Relaxed structures from a DFT study of an adlayer of Me-amd on Sc/Si-terminated ScSi(010) (axes c < a < b)

They can include metastable forms and reference structures, such as a clean host or a free molecule. Learned potentials proposed many of the starting structures, and made any amorphous part.

A slab (C4H9N2Sc32Si32), relaxed in rev-vdW-DF2 with the first 32 atoms held:
79
Lattice="10.8048 0 0 -0.896 10.7675 0 0 0 27.5" pbc="T T F"
Sc 0.619 0.673 6
Sc 6.022 0.673 6
Sc 3.096 3.365 6
Sc 8.499 3.365 6
Sc 0.171 6.057 6
Sc 5.574 6.057 6
Sc 2.648 8.749 6
Sc 8.051 8.749 6
Si 3.321 0.673 6.562
Si 8.723 0.673 6.562
Si 0.395 3.365 6.562
Si 5.798 3.365 6.562
Si 2.873 6.057 6.562
Si 8.275 6.057 6.562
Si -0.053 8.749 6.562
Si 5.35 8.749 6.562
Si 4.559 2.019 8.182
Si 9.961 2.019 8.182
Si 1.634 4.711 8.182
Si 7.036 4.711 8.182
Si 4.111 7.403 8.182
Si 9.514 7.403 8.182
Si 1.186 10.095 8.182
Si 6.588 10.095 8.182
Sc 1.858 2.019 8.744
Sc 7.26 2.019 8.744
Sc 4.335 4.711 8.744
Sc 9.738 4.711 8.744
Sc 1.41 7.403 8.744
Sc 6.812 7.403 8.744
Sc 3.887 10.095 8.744
Sc 9.289 10.095 8.744
Sc 4.556 2.022 10.931
Sc 9.959 2.016 10.944
Sc 1.634 4.711 10.934
Sc 7.037 4.71 10.934
Sc 4.114 7.405 10.944
Sc 9.518 7.399 10.93
Sc 1.186 10.094 10.934
Sc 6.589 10.094 10.946
Si 1.851 2.015 11.493
Si 7.258 2.015 11.507
Si 4.339 4.717 11.493
Si 9.735 4.703 11.493
Si 1.417 7.406 11.493
Si 6.816 7.406 11.506
Si 3.891 10.097 11.506
Si 9.287 10.091 11.506
Si 5.998 0.694 13.12
Si 8.076 8.726 13.119
Si 0.614 0.667 13.158
Si 3.094 3.368 13.155
Si 8.494 3.358 13.158
Si 0.175 6.053 13.155
Si 5.579 6.062 13.157
Si 2.655 8.754 13.158
Sc 3.311 0.68 13.569
Sc 0.397 3.366 13.567
Sc 5.79 3.373 13.57
Sc 8.284 6.048 13.569
Sc 2.872 6.055 13.567
Sc -0.043 8.741 13.569
Sc 8.683 0.629 13.73
Sc 5.391 8.791 13.728
N 8.275 0.175 15.817
H 9.682 1.726 15.829
N 5.819 9.234 15.81
H 4.411 7.683 15.855
C 6.605 10.082 16.48
C 9.125 1.101 16.556
C 4.989 8.306 16.566
H 9.891 0.596 17.172
H 8.557 1.807 17.189
H 5.573 7.603 17.188
H 4.243 8.811 17.209
C 6.594 10.038 17.992
H 6.888 9.037 18.346
H 8.161 0.003 18.447
H 5.577 10.22 18.373

A slab (C4H9N2Sc32Si32), relaxed in rev-vdW-DF2 with the first 32 atoms held:
79
Lattice="10.8048 0 0 -0.896 10.7675 0 0 0 27.5" pbc="T T F"
Sc 0.619 0.673 6
Sc 6.022 0.673 6
Sc 3.096 3.365 6
Sc 8.499 3.365 6
Sc 0.171 6.057 6
Sc 5.574 6.057 6
Sc 2.648 8.749 6
Sc 8.051 8.749 6
Si 3.321 0.673 6.562
Si 8.723 0.673 6.562
Si 0.395 3.365 6.562
Si 5.798 3.365 6.562
Si 2.873 6.057 6.562
Si 8.275 6.057 6.562
Si -0.053 8.749 6.562
Si 5.35 8.749 6.562
Si 4.559 2.019 8.182
Si 9.961 2.019 8.182
Si 1.634 4.711 8.182
Si 7.036 4.711 8.182
Si 4.111 7.403 8.182
Si 9.514 7.403 8.182
Si 1.186 10.095 8.182
Si 6.588 10.095 8.182
Sc 1.858 2.019 8.744
Sc 7.26 2.019 8.744
Sc 4.335 4.711 8.744
Sc 9.738 4.711 8.744
Sc 1.41 7.403 8.744
Sc 6.812 7.403 8.744
Sc 3.887 10.095 8.744
Sc 9.289 10.095 8.744
Sc 4.542 2.019 10.939
Sc 9.957 2.016 10.936
Sc 1.638 4.717 10.936
Sc 7.033 4.706 10.936
Sc 4.129 7.403 10.939
Sc 9.519 7.407 10.936
Sc 1.185 10.113 10.939
Sc 6.59 10.077 10.938
Si 1.842 2.034 11.518
Si 7.255 2.013 11.472
Si 4.336 4.711 11.504
Si 9.738 4.711 11.527
Si 1.416 7.41 11.472
Si 6.829 7.388 11.518
Si 3.887 10.095 11.488
Si 9.29 10.095 11.504
Si 6.022 0.673 13.15
Si 8.468 3.331 13.102
Si 0.203 6.091 13.102
Si 2.649 8.749 13.15
Si 0.612 0.691 13.168
Si 3.079 3.372 13.167
Si 5.593 6.051 13.168
Si 8.059 8.732 13.167
Sc 3.328 0.667 13.569
Sc 8.715 0.666 13.572
Sc 5.791 3.356 13.571
Sc 2.88 6.066 13.571
Sc -0.044 8.757 13.571
Sc 5.343 8.755 13.569
Sc 0.328 3.428 13.75
Sc 8.343 5.996 13.747
N -0.208 3.924 15.803
N 8.886 5.5 15.796
H 1.345 2.508 15.851
H 7.351 6.935 15.874
C 9.741 4.713 16.462
C 0.715 3.081 16.562
C 7.979 6.343 16.571
H 0.205 2.329 17.19
H 1.416 3.657 17.193
H 7.28 5.767 17.203
H 8.504 7.076 17.211
C 9.715 4.744 17.975
H 8.707 4.499 18.346
H 9.947 5.756 18.341
H 10.423 4.048 18.431

A slab (C8H18N4Sc32Si32), relaxed in rev-vdW-DF2 with the first 32 atoms held:
94
Lattice="10.8048 0 0 -0.896 10.7675 0 0 0 27.5" pbc="T T F"
Sc 0.619 0.673 6
Sc 6.022 0.673 6
Sc 3.096 3.365 6
Sc 8.499 3.365 6
Sc 0.171 6.057 6
Sc 5.574 6.057 6
Sc 2.648 8.749 6
Sc 8.051 8.749 6
Si 3.321 0.673 6.562
Si 8.723 0.673 6.562
Si 0.395 3.365 6.562
Si 5.798 3.365 6.562
Si 2.873 6.057 6.562
Si 8.275 6.057 6.562
Si -0.053 8.749 6.562
Si 5.35 8.749 6.562
Si 4.559 2.019 8.182
Si 9.961 2.019 8.182
Si 1.634 4.711 8.182
Si 7.036 4.711 8.182
Si 4.111 7.403 8.182
Si 9.514 7.403 8.182
Si 1.186 10.095 8.182
Si 6.588 10.095 8.182
Sc 1.858 2.019 8.744
Sc 7.26 2.019 8.744
Sc 4.335 4.711 8.744
Sc 9.738 4.711 8.744
Sc 1.41 7.403 8.744
Sc 6.812 7.403 8.744
Sc 3.887 10.095 8.744
Sc 9.289 10.095 8.744
Sc 4.559 2.023 10.936
Sc 9.962 2.014 10.936
Sc 1.635 4.711 10.93
Sc 7.037 4.71 10.939
Sc 4.111 7.407 10.936
Sc 9.514 7.398 10.936
Sc 1.186 10.095 10.93
Sc 6.589 10.094 10.939
Si 1.858 2.019 11.493
Si 7.261 2.018 11.513
Si 4.341 4.717 11.5
Si 9.732 4.704 11.5
Si 1.41 7.403 11.493
Si 6.813 7.402 11.513
Si 3.893 10.101 11.5
Si 9.284 10.088 11.501
Si 6.001 0.699 13.112
Si 8.521 3.338 13.112
Si 5.553 6.083 13.112
Si 8.073 8.722 13.112
Si 0.614 0.664 13.158
Si 3.104 3.374 13.158
Si 0.166 6.048 13.158
Si 2.656 8.758 13.158
Sc 3.309 0.677 13.563
Sc 0.408 3.361 13.563
Sc 2.861 6.061 13.564
Sc -0.04 8.744 13.563
Sc 8.687 0.621 13.729
Sc 5.835 3.415 13.728
Sc 8.239 6.004 13.728
Sc 5.387 8.799 13.728
N 8.229 0.214 15.822
H 9.585 1.81 15.825
N 6.274 3.84 15.82
N 7.785 5.595 15.822
H 9.122 7.206 15.825
N 5.822 9.226 15.82
H 4.959 2.209 15.87
H 4.531 7.578 15.871
C 7.017 4.729 16.487
C 6.562 10.118 16.487
C 9.031 1.185 16.556
C 5.471 2.89 16.579
C 8.583 6.569 16.555
C 5.023 8.274 16.579
H 9.794 0.722 17.208
H 8.426 1.893 17.152
H 6.073 2.24 17.242
H 4.678 3.37 17.183
H 9.358 6.109 17.196
H 7.976 7.265 17.164
H 4.215 8.75 17.167
H 5.624 7.641 17.259
C 6.96 4.731 18
C 6.501 10.124 17.999
H 5.926 4.889 18.343
H 5.46 10.234 18.34
H 7.992 0.157 18.447
H 7.275 3.753 18.397
H 7.594 5.499 18.45
H 6.864 9.165 18.403

A slab (C8H18N4Sc32Si32), relaxed in rev-vdW-DF2 with the first 32 atoms held:
94
Lattice="10.8048 0 0 -0.896 10.7675 0 0 0 27.5" pbc="T T F"
Sc 0.619 0.673 6
Sc 6.022 0.673 6
Sc 3.096 3.365 6
Sc 8.499 3.365 6
Sc 0.171 6.057 6
Sc 5.574 6.057 6
Sc 2.648 8.749 6
Sc 8.051 8.749 6
Si 3.321 0.673 6.562
Si 8.723 0.673 6.562
Si 0.395 3.365 6.562
Si 5.798 3.365 6.562
Si 2.873 6.057 6.562
Si 8.275 6.057 6.562
Si -0.053 8.749 6.562
Si 5.35 8.749 6.562
Si 4.559 2.019 8.182
Si 9.961 2.019 8.182
Si 1.634 4.711 8.182
Si 7.036 4.711 8.182
Si 4.111 7.403 8.182
Si 9.514 7.403 8.182
Si 1.186 10.095 8.182
Si 6.588 10.095 8.182
Sc 1.858 2.019 8.744
Sc 7.26 2.019 8.744
Sc 4.335 4.711 8.744
Sc 9.738 4.711 8.744
Sc 1.41 7.403 8.744
Sc 6.812 7.403 8.744
Sc 3.887 10.095 8.744
Sc 9.289 10.095 8.744
Sc 4.555 2.022 10.925
Sc 9.958 2.015 10.939
Sc 1.637 4.708 10.925
Sc 7.039 4.715 10.939
Sc 4.115 7.406 10.939
Sc 9.515 7.401 10.939
Sc 1.182 10.092 10.939
Sc 6.586 10.097 10.939
Si 1.848 2.009 11.49
Si 7.26 2.022 11.503
Si 4.345 4.722 11.49
Si 9.737 4.708 11.503
Si 1.412 7.404 11.503
Si 6.815 7.406 11.511
Si 3.884 10.094 11.503
Si 9.286 10.092 11.511
Si 5.994 0.699 13.114
Si 3.096 3.365 13.15
Si 0.198 6.032 13.115
Si 8.05 8.749 13.079
Si 0.607 0.661 13.159
Si 8.498 3.365 13.155
Si 5.585 6.069 13.159
Si 2.648 8.749 13.155
Sc 3.312 0.685 13.562
Sc 0.407 3.358 13.562
Sc 5.785 3.372 13.562
Sc 2.881 6.046 13.562
Sc 8.675 0.636 13.73
Sc 8.322 6.094 13.73
Sc -0.086 8.698 13.728
Sc 5.382 8.8 13.728
N 8.253 0.198 15.824
H 9.632 1.774 15.845
H 7.36 4.962 15.844
N 8.731 6.544 15.823
N -0.506 8.249 15.816
N 5.789 9.261 15.817
H 4.33 7.758 15.867
H 0.953 9.752 15.868
C 9.505 7.407 16.484
C 6.568 10.117 16.485
C 9.065 1.153 16.568
C 7.905 5.602 16.567
C 4.913 8.379 16.575
C 0.353 9.146 16.576
H 9.822 0.677 17.218
H 8.466 1.86 17.172
H 8.493 4.913 17.203
H 7.129 6.088 17.187
H 5.46 7.671 17.227
H 1.079 8.614 17.22
H 4.173 8.922 17.193
H -0.207 9.867 17.201
C 9.518 7.446 17.997
C 6.516 10.113 17.998
H 5.529 10.463 18.344
H 8.751 6.809 18.447
H -0.305 7.118 18.378
H 9.368 8.475 18.357
H 6.643 9.092 18.388
H 7.279 10.751 18.453

A slab (C8H18N4Sc32Si32), relaxed in rev-vdW-DF2 with the first 32 atoms held:
94
Lattice="10.8048 0 0 -0.896 10.7675 0 0 0 27.5" pbc="T T F"
Sc 0.619 0.673 6
Sc 6.022 0.673 6
Sc 3.096 3.365 6
Sc 8.499 3.365 6
Sc 0.171 6.057 6
Sc 5.574 6.057 6
Sc 2.648 8.749 6
Sc 8.051 8.749 6
Si 3.321 0.673 6.562
Si 8.723 0.673 6.562
Si 0.395 3.365 6.562
Si 5.798 3.365 6.562
Si 2.873 6.057 6.562
Si 8.275 6.057 6.562
Si -0.053 8.749 6.562
Si 5.35 8.749 6.562
Si 4.559 2.019 8.182
Si 9.961 2.019 8.182
Si 1.634 4.711 8.182
Si 7.036 4.711 8.182
Si 4.111 7.403 8.182
Si 9.514 7.403 8.182
Si 1.186 10.095 8.182
Si 6.588 10.095 8.182
Sc 1.858 2.019 8.744
Sc 7.26 2.019 8.744
Sc 4.335 4.711 8.744
Sc 9.738 4.711 8.744
Sc 1.41 7.403 8.744
Sc 6.812 7.403 8.744
Sc 3.887 10.095 8.744
Sc 9.289 10.095 8.744
Sc 4.557 2.012 10.926
Sc 9.966 2.027 10.945
Sc 1.651 4.711 10.946
Sc 7.042 4.712 10.932
Sc 4.109 7.381 10.94
Sc 9.508 7.423 10.929
Sc 1.165 10.097 10.934
Sc 6.583 10.091 10.929
Si 1.856 2.023 11.519
Si 7.266 2.021 11.522
Si 4.349 4.694 11.521
Si 9.748 4.719 11.486
Si 1.406 7.401 11.493
Si 6.806 7.396 11.499
Si 3.874 10.081 11.464
Si 9.275 10.118 11.517
Si 5.989 0.634 13.087
Si 3.141 3.339 13.123
Si 8.538 3.395 13.111
Si 0.151 6.082 13.111
Si 2.641 8.745 13.143
Si 0.598 0.69 13.181
Si 5.577 6.03 13.167
Si 8.038 8.764 13.158
Sc 3.319 0.656 13.567
Sc 8.276 6.071 13.568
Sc 5.341 8.741 13.556
Sc -0.056 8.753 13.564
Sc 8.64 0.718 13.747
Sc 5.873 3.289 13.744
Sc 0.45 3.425 13.742
Sc 2.835 6.029 13.715
N 8.011 1.096 15.81
H 10.122 2.562 15.818
N 6.338 2.715 15.794
N 0.889 3.954 15.807
N 2.466 5.647 15.829
H 4.772 4.122 15.851
H 3.758 7.292 15.878
H 8.573 10.352 15.873
C 7.13 1.867 16.461
C -0.029 3.094 16.539
C 1.666 4.801 16.484
C 8.811 0.139 16.573
C 5.389 3.525 16.553
C 3.24 6.621 16.589
H 0.485 2.312 17.132
H 4.674 2.923 17.146
H 7.306 10.141 17.088
H 10.088 3.651 17.203
H 5.881 4.247 17.232
H 4.028 6.164 17.218
H 2.613 7.272 17.226
H 9.481 0.614 17.314
C 6.985 1.783 17.966
C 1.616 4.818 17.997
H 5.999 1.366 18.232
H 0.811 5.489 18.345
H 7.752 1.162 18.437
H 7.033 2.786 18.416
H 1.407 3.821 18.402
H 2.555 5.177 18.433

A slab (C8H18N4Sc32Si32), relaxed in rev-vdW-DF2 with the first 32 atoms held:
94
Lattice="10.8048 0 0 -0.896 10.7675 0 0 0 27.5" pbc="T T F"
Sc 0.619 0.673 6
Sc 6.022 0.673 6
Sc 3.096 3.365 6
Sc 8.499 3.365 6
Sc 0.171 6.057 6
Sc 5.574 6.057 6
Sc 2.648 8.749 6
Sc 8.051 8.749 6
Si 3.321 0.673 6.562
Si 8.723 0.673 6.562
Si 0.395 3.365 6.562
Si 5.798 3.365 6.562
Si 2.873 6.057 6.562
Si 8.275 6.057 6.562
Si -0.053 8.749 6.562
Si 5.35 8.749 6.562
Si 4.559 2.019 8.182
Si 9.961 2.019 8.182
Si 1.634 4.711 8.182
Si 7.036 4.711 8.182
Si 4.111 7.403 8.182
Si 9.514 7.403 8.182
Si 1.186 10.095 8.182
Si 6.588 10.095 8.182
Sc 1.858 2.019 8.744
Sc 7.26 2.019 8.744
Sc 4.335 4.711 8.744
Sc 9.738 4.711 8.744
Sc 1.41 7.403 8.744
Sc 6.812 7.403 8.744
Sc 3.887 10.095 8.744
Sc 9.289 10.095 8.744
Sc 4.56 2.042 10.937
Sc 9.961 1.995 10.936
Sc 1.634 4.71 10.935
Sc 7.036 4.71 10.936
Sc 4.112 7.426 10.937
Sc 9.513 7.379 10.936
Sc 1.186 10.094 10.935
Sc 6.588 10.094 10.936
Si 1.858 2.019 11.537
Si 7.26 2.019 11.497
Si 4.327 4.733 11.489
Si 9.746 4.688 11.488
Si 1.41 7.403 11.537
Si 6.812 7.402 11.497
Si 3.879 10.117 11.488
Si 9.297 10.071 11.487
Si 0.598 0.614 13.111
Si 3.117 3.422 13.113
Si 0.15 5.998 13.111
Si 2.669 8.806 13.113
Si 6.001 0.68 13.159
Si 8.52 3.357 13.159
Si 5.553 6.064 13.159
Si 8.071 8.741 13.158
Sc 8.709 0.667 13.565
Sc 5.812 3.37 13.566
Sc 8.261 6.051 13.565
Sc 5.364 8.754 13.566
Sc 3.259 0.748 13.752
Sc 0.456 3.29 13.751
Sc 2.811 6.132 13.752
Sc 0.008 8.674 13.751
N 2.7 1.213 15.809
N 0.978 2.78 15.808
H 3.827 5.206 15.843
N 2.257 6.603 15.81
N 0.533 8.167 15.807
H 3.396 10.61 15.844
H 10.262 4.229 15.888
H 9.78 9.578 15.884
C 1.82 1.975 16.47
C 1.379 7.366 16.47
C 3.633 0.376 16.56
C 0.046 3.595 16.582
C 3.184 5.76 16.56
C -0.407 8.974 16.581
H 4.305 0.954 17.221
H 10.117 2.998 17.156
H 2.683 4.986 17.17
H 3.873 6.334 17.207
H 9.69 8.37 17.179
H 2.242 10.355 17.155
H 0.547 4.29 17.282
H 0.088 9.697 17.256
C 1.747 1.945 17.983
C 1.303 7.336 17.983
H 0.722 1.712 18.312
H 0.305 6.997 18.307
H 2.424 1.212 18.429
H 1.993 2.934 18.403
H 2.05 6.679 18.436
H 1.44 8.346 18.4

A slab (C12H27N6Sc32Si32), relaxed in rev-vdW-DF2 with the first 32 atoms held:
109
Lattice="10.8048 0 0 -0.896 10.7675 0 0 0 27.5" pbc="T T F"
Sc 0.619 0.673 6
Sc 6.022 0.673 6
Sc 3.096 3.365 6
Sc 8.499 3.365 6
Sc 0.171 6.057 6
Sc 5.574 6.057 6
Sc 2.648 8.749 6
Sc 8.051 8.749 6
Si 3.321 0.673 6.562
Si 8.723 0.673 6.562
Si 0.395 3.365 6.562
Si 5.798 3.365 6.562
Si 2.873 6.057 6.562
Si 8.275 6.057 6.562
Si -0.053 8.749 6.562
Si 5.35 8.749 6.562
Si 4.559 2.019 8.182
Si 9.961 2.019 8.182
Si 1.634 4.711 8.182
Si 7.036 4.711 8.182
Si 4.111 7.403 8.182
Si 9.514 7.403 8.182
Si 1.186 10.095 8.182
Si 6.588 10.095 8.182
Sc 1.858 2.019 8.744
Sc 7.26 2.019 8.744
Sc 4.335 4.711 8.744
Sc 9.738 4.711 8.744
Sc 1.41 7.403 8.744
Sc 6.812 7.403 8.744
Sc 3.887 10.095 8.744
Sc 9.289 10.095 8.744
Sc 4.554 2.011 10.936
Sc 9.964 2.029 10.936
Sc 1.654 4.709 10.94
Sc 7.041 4.712 10.927
Sc 4.111 7.381 10.931
Sc 9.512 7.427 10.931
Sc 1.165 10.099 10.941
Sc 6.582 10.095 10.927
Si 1.856 2.02 11.534
Si 7.259 2.019 11.523
Si 4.348 4.69 11.518
Si 9.752 4.724 11.476
Si 1.41 7.404 11.493
Si 6.812 7.403 11.494
Si 3.871 10.084 11.477
Si 9.275 10.118 11.518
Si 5.973 0.64 13.104
Si 0.565 0.71 13.13
Si 3.146 3.332 13.131
Si 8.544 3.4 13.101
Si 0.156 6.086 13.095
Si 2.662 8.723 13.097
Si 5.579 6.033 13.157
Si 8.044 8.774 13.157
Sc 8.275 6.072 13.552
Sc 5.348 8.736 13.552
Sc 3.262 0.604 13.742
Sc 8.626 0.729 13.746
Sc 5.89 3.311 13.744
Sc 0.449 3.439 13.743
Sc 2.841 6.024 13.712
Sc -0.023 8.785 13.711
N 2.747 0.119 15.807
N 8.062 1.18 15.814
H 4.231 1.603 15.829
H 10.268 2.458 15.822
N 6.468 2.877 15.809
N 0.926 3.962 15.807
N 2.457 5.697 15.838
N 0.344 9.13 15.837
H 5.013 4.394 15.894
H 3.72 7.363 15.87
H 10.013 7.375 15.891
H 8.543 10.36 15.855
C 3.569 1.067 16.541
C 7.274 2.037 16.474
C 0.072 3.045 16.541
C 1.678 4.829 16.488
C 1.082 10.034 16.487
C 8.845 0.203 16.567
C 5.682 3.837 16.58
C 3.213 6.691 16.59
C -0.389 8.125 16.599
H 2.981 1.848 17.062
H 0.636 2.307 17.144
H 6.307 4.594 17.092
H 7.321 10.26 17.137
H 10.147 3.553 17.201
H 4.004 6.254 17.228
H 2.575 7.344 17.213
H 9.554 8.537 17.158
H 4.246 0.585 17.273
H 9.58 0.655 17.26
H 5.025 3.368 17.338
H 0.25 7.564 17.305
C 7.27 2.085 17.988
C 1.618 4.808 18.001
C 1.071 10.102 18
H 1.934 0.379 18.341
H 7.477 3.108 18.338
H 0.617 5.113 18.35
H 8.008 1.415 18.438
H 6.277 1.813 18.382
H 1.783 3.787 18.378
H 0.217 9.572 18.435
H 1.993 9.66 18.416
H 2.356 5.468 18.466

A slab (C12H27N6Sc32Si32), relaxed in rev-vdW-DF2 with the first 32 atoms held:
109
Lattice="10.8048 0 0 -0.896 10.7675 0 0 0 27.5" pbc="T T F"
Sc 0.619 0.673 6
Sc 6.022 0.673 6
Sc 3.096 3.365 6
Sc 8.499 3.365 6
Sc 0.171 6.057 6
Sc 5.574 6.057 6
Sc 2.648 8.749 6
Sc 8.051 8.749 6
Si 3.321 0.673 6.562
Si 8.723 0.673 6.562
Si 0.395 3.365 6.562
Si 5.798 3.365 6.562
Si 2.873 6.057 6.562
Si 8.275 6.057 6.562
Si -0.053 8.749 6.562
Si 5.35 8.749 6.562
Si 4.559 2.019 8.182
Si 9.961 2.019 8.182
Si 1.634 4.711 8.182
Si 7.036 4.711 8.182
Si 4.111 7.403 8.182
Si 9.514 7.403 8.182
Si 1.186 10.095 8.182
Si 6.588 10.095 8.182
Sc 1.858 2.019 8.744
Sc 7.26 2.019 8.744
Sc 4.335 4.711 8.744
Sc 9.738 4.711 8.744
Sc 1.41 7.403 8.744
Sc 6.812 7.403 8.744
Sc 3.887 10.095 8.744
Sc 9.289 10.095 8.744
Sc 4.555 2.01 10.936
Sc 9.965 2.028 10.936
Sc 1.654 4.708 10.94
Sc 7.042 4.711 10.927
Sc 4.112 7.38 10.931
Sc 9.513 7.426 10.931
Sc 1.165 10.098 10.941
Sc 6.583 10.094 10.927
Si 1.857 2.019 11.534
Si 7.26 2.018 11.523
Si 4.349 4.689 11.518
Si 9.753 4.723 11.476
Si 1.41 7.403 11.493
Si 6.812 7.402 11.494
Si 3.872 10.083 11.476
Si 9.276 10.117 11.518
Si 5.975 0.638 13.103
Si 0.567 0.708 13.131
Si 3.148 3.33 13.13
Si 8.546 3.399 13.102
Si 0.157 6.084 13.096
Si 2.663 8.722 13.096
Si 5.58 6.032 13.158
Si 8.045 8.772 13.157
Sc 8.276 6.07 13.552
Sc 5.348 8.735 13.552
Sc 3.264 0.602 13.741
Sc 8.628 0.728 13.746
Sc 5.892 3.309 13.744
Sc 0.451 3.437 13.743
Sc 2.842 6.023 13.712
Sc -0.022 8.783 13.712
N 2.769 0.101 15.806
N 8.065 1.177 15.815
H 4.245 1.592 15.824
H 10.274 2.455 15.825
N 6.471 2.874 15.809
N 0.949 3.941 15.807
N 2.469 5.687 15.838
N 0.355 9.121 15.837
H 5.02 4.394 15.892
H 3.653 7.409 15.881
H 9.963 7.407 15.879
H 8.547 10.357 15.856
C 3.607 1.033 16.54
C 7.277 2.034 16.474
C 0.111 3.008 16.541
C 1.713 4.798 16.488
C 1.113 10.008 16.487
C 8.848 0.199 16.568
C 5.686 3.834 16.579
C 3.211 6.688 16.595
C -0.389 8.121 16.594
H 3.031 1.796 17.101
H 0.688 2.242 17.096
H 6.311 4.589 17.094
H 7.324 10.255 17.136
H 4.309 0.536 17.239
H 10.218 3.503 17.245
H 4.047 6.266 17.184
H 9.586 8.545 17.191
H 9.581 0.651 17.262
H 5.026 3.366 17.334
H 2.571 7.285 17.27
H 0.252 7.515 17.261
C 7.275 2.084 17.988
C 1.693 4.751 18.002
C 1.138 10.053 18.001
H 7.499 3.105 18.336
H 1.936 0.322 18.357
H 8.002 1.404 18.439
H 6.278 1.83 18.383
H 1.765 3.713 18.357
H 0.74 5.152 18.389
H 2.103 9.679 18.382
H 2.509 5.325 18.451
H 0.34 9.458 18.455

A slab (C12H27N6Sc32Si32), relaxed in rev-vdW-DF2 with the first 32 atoms held:
109
Lattice="10.8048 0 0 -0.896 10.7675 0 0 0 27.5" pbc="T T F"
Sc 0.619 0.673 6
Sc 6.022 0.673 6
Sc 3.096 3.365 6
Sc 8.499 3.365 6
Sc 0.171 6.057 6
Sc 5.574 6.057 6
Sc 2.648 8.749 6
Sc 8.051 8.749 6
Si 3.321 0.673 6.562
Si 8.723 0.673 6.562
Si 0.395 3.365 6.562
Si 5.798 3.365 6.562
Si 2.873 6.057 6.562
Si 8.275 6.057 6.562
Si -0.053 8.749 6.562
Si 5.35 8.749 6.562
Si 4.559 2.019 8.182
Si 9.961 2.019 8.182
Si 1.634 4.711 8.182
Si 7.036 4.711 8.182
Si 4.111 7.403 8.182
Si 9.514 7.403 8.182
Si 1.186 10.095 8.182
Si 6.588 10.095 8.182
Sc 1.858 2.019 8.744
Sc 7.26 2.019 8.744
Sc 4.335 4.711 8.744
Sc 9.738 4.711 8.744
Sc 1.41 7.403 8.744
Sc 6.812 7.403 8.744
Sc 3.887 10.095 8.744
Sc 9.289 10.095 8.744
Sc 4.553 2.018 10.919
Sc 9.937 2.014 10.936
Sc 1.633 4.705 10.92
Sc 7.04 4.721 10.94
Sc 4.121 7.407 10.94
Sc 9.532 7.401 10.94
Sc 1.183 10.07 10.935
Sc 6.585 10.113 10.94
Si 1.84 2 11.458
Si 7.246 2.039 11.521
Si 4.343 4.72 11.518
Si 9.733 4.709 11.512
Si 1.432 7.39 11.52
Si 6.822 7.413 11.495
Si 3.885 10.09 11.511
Si 9.286 10.091 11.495
Si 0.607 0.661 13.141
Si 5.987 0.714 13.112
Si 3.062 3.328 13.074
Si 0.216 6.027 13.113
Si 5.61 6.096 13.118
Si 8.055 8.754 13.072
Si 8.473 3.376 13.174
Si 2.662 8.724 13.171
Sc 3.303 0.674 13.551
Sc 0.399 3.349 13.552
Sc 8.688 0.639 13.719
Sc 5.704 3.418 13.74
Sc 2.936 5.968 13.742
Sc 8.338 6.11 13.743
Sc -0.082 8.713 13.716
Sc 5.395 8.813 13.739
N 8.306 0.249 15.834
N 5.043 3.761 15.798
H 7.262 5.17 15.818
N 3.329 5.338 15.802
N 8.787 6.612 15.819
H 1.689 6.659 15.845
H 4.491 7.707 15.848
N -0.444 8.31 15.828
N 5.837 9.317 15.813
H 9.826 1.684 15.873
H 6.486 2.228 15.859
H 0.885 9.925 15.898
C 4.124 4.481 16.455
C 7.907 5.707 16.544
C 2.288 6.044 16.548
C 9.574 7.454 16.488
C 6.601 10.177 16.488
C 9.175 1.144 16.588
C 5.828 2.788 16.554
C 4.972 8.414 16.555
C 0.374 9.237 16.598
H 1.567 5.364 17.041
H 5.206 2.027 17.064
H 8.452 4.928 17.112
H 4.152 8.934 17.089
H 8.626 1.918 17.156
H 7.206 6.225 17.226
H 1.17 8.738 17.185
H 9.856 0.613 17.279
H 6.489 3.252 17.311
H 2.69 6.739 17.31
H 5.516 7.781 17.282
H -0.215 9.872 17.285
C 3.967 4.271 17.946
C 9.602 7.463 18.003
C 6.515 10.187 18
H 3.445 3.318 18.143
H 5.47 10.336 18.317
H 4.946 4.204 18.441
H 3.395 5.07 18.427
H 9.012 6.654 18.444
H -0.167 7.371 18.366
H 9.217 8.42 18.39
H 6.83 9.215 18.413
H 8.022 0.202 18.459
